Relaxed structures from a DFT study of one Na atom on free-standing monolayer 1T-HfS2 with two S vacancies, one in each face and as close as they can be

They can include metastable forms and reference structures, such as a clean host or a free molecule. Learned potentials proposed many of the starting structures, and made any amorphous part.

A slab (Hf16NaS30, net moment 1 μB), relaxed in r2SCAN+rVV10:
47
Lattice="14.5334 0 0 -7.2667 12.5863 0 0 0 17" pbc="T T F"
S 4.651 2.689 6.33
S 0.833 2.596 6.368
S -0.963 5.756 6.442
S 2.742 5.765 6.4
S -2.767 8.881 6.442
S -4.608 12.015 6.37
S -0.906 12.084 6.401
S 8.209 2.635 6.529
S 11.801 2.601 6.497
S 6.384 5.797 6.529
S 9.956 5.752 6.475
S 0.891 8.909 6.46
S 8.15 8.926 6.499
S 4.536 8.976 6.571
S 2.771 12.032 6.571
Hf 2.824 1.634 7.512
Hf 0.905 4.76 7.821
Hf -2.694 10.995 7.822
Hf 6.392 1.588 7.915
Hf -0.937 1.759 7.901
Hf 4.569 4.746 7.915
Hf 11.76 4.767 7.934
Hf 2.674 7.799 7.893
Hf 10.005 7.806 7.935
Hf -0.933 7.856 7.865
Hf -6.215 10.9 7.905
Hf 0.822 11.008 7.893
Hf 9.981 1.57 7.976
Hf 8.18 4.726 8.013
Hf 6.347 7.863 7.976
Hf 4.285 10.868 8.172
S 4.407 0.553 9.223
S 2.679 3.545 9.223
S 11.958 0.495 9.296
S 0.872 6.78 9.319
S -0.961 9.956 9.32
S 6.404 10.113 9.297
S 8.141 0.512 9.388
S -0.841 3.649 9.382
S 6.32 3.653 9.399
S 10.009 3.665 9.419
S -2.709 6.83 9.388
S 4.511 6.799 9.388
S 8.175 6.841 9.419
S -4.529 10.038 9.384
S 2.583 9.885 9.504
Na 1.969 1.139 10.67

A slab (Hf16NaS30, net moment 1 μB), relaxed in r2SCAN+rVV10:
47
Lattice="14.5334 0 0 -7.2667 12.5863 0 0 0 17" pbc="T T F"
S 0.885 2.584 6.377
S 11.763 2.606 6.413
S 4.606 2.662 6.391
S 9.944 5.744 6.415
S -0.944 5.755 6.404
S 2.752 5.766 6.388
S -2.757 8.895 6.404
S 0.901 8.914 6.43
S 8.136 8.887 6.412
S -4.589 12.065 6.377
S -0.9 12.091 6.388
S 8.175 2.629 6.503
S 6.362 5.768 6.503
S 4.538 8.972 6.535
S 2.771 12.034 6.536
Hf 2.831 1.638 7.669
Hf -0.957 1.792 7.792
Hf 0.916 4.755 7.813
Hf -0.933 7.855 7.821
Hf -6.196 10.865 7.792
Hf -2.693 11.006 7.813
Hf 6.385 1.573 7.939
Hf 9.961 1.586 7.922
Hf 4.553 4.746 7.939
Hf 11.753 4.773 7.87
Hf 2.672 7.798 7.87
Hf 6.352 7.838 7.922
Hf 10.008 7.796 7.87
Hf 0.82 11.005 7.87
Hf 8.171 4.72 7.979
Hf 4.279 10.863 8.122
S 11.959 0.507 9.248
S 6.416 10.107 9.249
S 4.443 0.527 9.254
S -0.871 3.637 9.325
S 2.676 3.588 9.254
S -2.714 6.827 9.331
S 0.867 6.787 9.294
S -0.958 9.947 9.294
S -4.556 10.018 9.325
S 8.163 0.505 9.371
S 6.341 3.663 9.399
S 10.017 3.665 9.371
S 4.517 6.82 9.371
S 8.18 6.847 9.371
S 2.596 9.892 9.479
Na 7.095 12.487 10.623

A slab (Hf16NaS30, net moment 1 μB), relaxed in r2SCAN+rVV10:
47
Lattice="14.5334 0 0 -7.2667 12.5863 0 0 0 17" pbc="T T F"
S 8.272 8.652 6.515
S -4.466 12.127 6.623
S 4.761 2.735 6.684
S 6.429 5.696 6.785
S -2.616 8.831 6.76
S -0.818 12.072 6.804
S 10.057 5.593 6.885
S -0.871 5.657 6.901
S 2.749 5.745 6.885
S 0.94 8.923 6.885
S 8.22 2.567 7.008
S 4.548 9.099 7.047
S 0.846 2.463 7.117
S 2.748 12.087 7.087
Hf -5.948 10.622 7.783
Hf 3.007 1.735 7.924
S 12.039 2.318 7.977
Hf 6.417 7.717 8.077
Hf -4.385 7.689 8.158
Hf -2.609 10.974 8.156
Hf 4.603 4.749 8.342
Hf -0.831 7.805 8.281
Hf 2.715 7.811 8.283
Hf 6.404 1.548 8.367
Hf 0.954 4.635 8.36
Hf 8.244 4.641 8.406
Hf -2.635 4.786 8.448
Hf 0.795 10.996 8.402
Hf 9.776 1.47 8.677
Hf 4.176 11 8.704
Na -0.305 1.042 9.109
S 6.649 10.874 9.133
S -4.527 9.913 9.535
S 4.398 0.483 9.585
S 8.173 6.93 9.639
S 2.856 3.545 9.687
S 4.69 6.863 9.696
S -0.999 9.88 9.748
S 6.35 3.651 9.796
S 0.975 6.803 9.762
S -2.711 6.882 9.813
S 7.926 0.418 10.004
S 9.887 3.772 10.039
S 2.559 9.794 9.96
S -0.692 3.965 10.197
S 11.407 0.237 10.438
Hf 11.909 2.593 10.485

A slab (Hf16NaS30, net moment 1 μB), relaxed in r2SCAN+rVV10:
47
Lattice="14.5334 0 0 -7.2667 12.5863 0 0 0 17" pbc="T T F"
S 1.168 2.717 6.531
S 11.576 2.683 6.52
S 4.777 2.719 6.646
S 9.978 5.745 6.701
S -0.892 5.775 6.665
S 2.838 5.822 6.678
S 6.401 5.826 6.744
S 8.161 2.606 6.769
S 8.255 8.798 6.801
S -2.749 8.923 6.804
S 0.925 8.927 6.774
S 2.776 11.965 6.846
S -0.92 12.076 6.803
S 4.583 9.015 6.877
S -4.887 12.098 7.043
Na 13.667 1.395 7.553
Hf 2.989 1.825 7.902
Hf 0.961 4.671 7.997
Hf 11.861 4.546 8.082
Hf -0.877 7.784 8.129
Hf 10.114 1.613 8.161
Hf 8.205 4.697 8.201
Hf 4.651 4.793 8.211
Hf 2.69 7.779 8.159
Hf 0.862 11.038 8.214
Hf 6.498 1.624 8.305
Hf 10.127 7.598 8.254
Hf 6.369 7.784 8.278
Hf -2.634 10.992 8.259
Hf 8.44 10.519 8.384
Hf 4.274 10.866 8.496
S 2.766 3.638 9.534
S 4.467 0.58 9.552
S -0.724 3.646 9.577
S -2.618 6.673 9.647
S 0.934 6.752 9.587
S 6.416 10.109 9.629
S 11.942 0.439 9.668
S 8.243 0.524 9.691
S 6.366 3.697 9.708
S 9.896 3.739 9.713
S 4.532 6.829 9.687
S 8.202 6.816 9.702
S -0.915 9.929 9.667
S -4.379 9.791 9.808
S 2.586 9.868 9.801
Hf 11.873 2.667 10.48

A slab (Hf16NaS30, net moment 1 μB), relaxed in r2SCAN+rVV10:
47
Lattice="14.5334 0 0 -7.2667 12.5863 0 0 0 17" pbc="T T F"
Na 0.421 0.03 6.229
S 0.964 2.673 7.329
S 11.563 2.752 7.347
S 4.576 2.685 7.501
S 7.971 2.697 7.499
S -0.988 5.857 7.542
S 2.713 5.816 7.583
S 9.838 5.838 7.602
S 6.283 5.765 7.677
S -2.841 8.946 7.693
S 0.88 8.943 7.669
S 4.526 8.857 7.726
S 8.053 8.872 7.748
S -0.985 12.025 7.675
S -4.838 12.016 7.901
S 2.917 12.06 7.876
Hf -1.022 2.171 8.548
Hf 9.677 1.747 8.828
Hf 2.891 1.739 8.853
Hf 0.868 4.872 8.989
Hf 11.676 4.882 9
Hf 6.286 1.574 9.128
Hf 4.481 4.772 9.113
Hf 8.078 4.774 9.125
Hf 2.612 7.783 9.149
Hf -0.977 7.876 9.072
Hf 0.85 11.003 9.12
S 6.335 12.421 9.051
Hf 9.965 7.792 9.184
Hf -2.753 10.976 9.171
Hf 6.281 7.705 9.28
Hf 4.428 10.644 9.281
Hf 8.161 10.609 9.367
S -0.987 3.649 10.394
S 2.572 3.596 10.418
S 9.978 3.599 10.425
S 4.387 0.602 10.49
S 8.179 0.607 10.479
S 6.275 3.67 10.545
S -2.728 6.806 10.585
S 0.782 6.798 10.565
S -0.945 9.979 10.571
S 4.405 6.726 10.666
S 8.152 6.727 10.676
S 2.615 9.926 10.694
S 6.269 9.776 10.771
S -4.533 9.922 10.752

A slab (Hf16NaS30, net moment 1 μB), relaxed in r2SCAN+rVV10:
47
Lattice="14.5334 0 0 -7.2667 12.5863 0 0 0 17" pbc="T T F"
S 4.588 2.592 6.049
S -4.328 11.907 5.99
S -2.685 8.784 6.105
S 8.187 8.814 6.063
S -0.796 12.025 6.124
S 8.239 2.615 6.235
S 2.663 5.72 6.183
S 9.98 5.665 6.221
S 6.366 5.757 6.206
S 0.901 8.882 6.22
S -0.94 5.662 6.279
S 4.52 8.997 6.277
S 2.829 12.05 6.385
S 11.882 2.532 6.471
S 0.547 0.698 7.408
Hf 3.043 1.371 7.436
Hf -6.064 10.768 7.437
Hf -2.592 10.888 7.517
Hf 6.435 1.534 7.617
Hf 4.572 4.69 7.584
Hf 2.732 7.821 7.606
Hf 6.367 7.831 7.64
Hf 10.042 7.756 7.614
Hf -0.954 7.866 7.639
Hf 8.164 4.691 7.718
Hf 0.888 4.981 7.742
Hf 0.855 10.968 7.666
Hf 9.854 1.568 7.834
Hf 11.713 4.784 7.799
Hf 4.284 10.839 7.956
Hf 13.169 1.8 8.322
S 2.596 3.445 8.849
S 6.512 10.151 8.879
S 4.537 0.421 9.03
S -4.483 9.954 9.026
S 6.289 3.613 9.087
S 4.555 6.748 9.093
S 8.169 6.84 9.102
S -0.893 9.906 9.108
S 8.076 0.454 9.194
S -2.737 6.866 9.188
S 0.923 6.861 9.227
S 9.915 3.689 9.256
S 2.608 9.824 9.276
S -0.861 3.87 9.406
S 11.631 0.39 9.454
Na 1.388 4.756 11.01

A slab (Hf16NaS30, net moment 1 μB), relaxed in r2SCAN+rVV10:
47
Lattice="14.5334 0 0 -7.2667 12.5863 0 0 0 17" pbc="T T F"
Na -0.899 3.625 6.111
S 4.641 2.61 7.722
S 11.774 2.53 7.836
S 2.701 5.672 7.829
S 9.972 5.662 7.847
S -2.76 8.822 7.836
S 0.88 8.822 7.836
S 8.141 8.812 7.842
S -0.922 11.991 7.794
S 0.839 2.433 7.936
S 8.2 2.552 7.888
S -0.938 5.675 7.854
S 6.365 5.711 7.892
S 2.767 11.946 7.945
S -4.693 12.01 7.925
S 4.516 8.89 7.958
Hf 2.97 1.622 9.081
Hf 6.424 1.493 9.321
Hf 0.917 4.673 9.34
Hf 4.574 4.7 9.34
Hf 2.662 7.721 9.289
Hf 10.027 7.702 9.321
Hf -0.943 7.809 9.275
Hf 8.315 10.674 9.332
Hf -2.717 10.932 9.253
Hf 0.813 10.928 9.269
Hf 9.93 1.48 9.364
Hf 13.457 1.753 9.386
Hf 8.173 4.645 9.363
Hf 11.735 4.714 9.385
Hf 6.329 7.762 9.362
Hf 4.269 10.782 9.558
S 11.899 0.41 10.709
S 4.496 0.478 10.663
S 2.724 3.51 10.689
S 0.861 6.736 10.745
S -0.957 9.888 10.726
S 6.38 10.007 10.699
S 8.147 0.426 10.807
S -0.895 3.626 10.85
S 6.351 3.585 10.771
S 9.979 3.582 10.8
S 4.509 6.732 10.808
S 8.173 6.745 10.783
S -2.707 6.768 10.812
S -4.513 9.887 10.8
S 2.571 9.81 10.889

A slab (Hf16S30), relaxed in r2SCAN+rVV10:
46
Lattice="14.5334 0 0 -7.2667 12.5863 0 0 0 17" pbc="T T F"
S 4.66 2.619 6.931
S 11.767 2.536 7.027
S -0.935 5.671 7.031
S 2.729 5.676 7.005
S 9.955 5.673 7.027
S -2.758 8.832 7.027
S 0.89 8.833 7.022
S 8.142 8.811 7.02
S -0.922 12.005 7.004
S 0.854 2.417 7.118
S 8.199 2.552 7.094
S 6.372 5.714 7.093
S 4.521 8.897 7.144
S 2.762 11.945 7.145
S -4.682 12.011 7.113
Hf 2.96 1.637 8.26
Hf -0.939 7.777 8.434
Hf 6.428 1.498 8.535
Hf 13.464 1.74 8.505
Hf 0.905 4.658 8.454
Hf 4.574 4.709 8.535
Hf 11.747 4.715 8.504
Hf 2.66 7.714 8.466
Hf 10.019 7.708 8.499
Hf 6.328 7.765 8.547
Hf 8.302 10.682 8.495
Hf -2.718 10.933 8.451
Hf 0.806 10.925 8.465
Hf 9.95 1.49 8.551
Hf 8.172 4.646 8.566
Hf 4.274 10.786 8.742
S 11.916 0.411 9.888
S 4.472 0.477 9.856
S 2.712 3.526 9.857
S 0.862 6.708 9.908
S -0.965 9.871 9.907
S 6.38 10.006 9.883
S 8.155 0.418 9.999
S -0.908 3.611 9.979
S 6.344 3.59 9.977
S 9.991 3.59 9.974
S -2.721 6.75 9.976
S 4.504 6.746 9.998
S 8.168 6.751 9.971
S -4.533 9.887 9.973
S 2.573 9.804 10.069
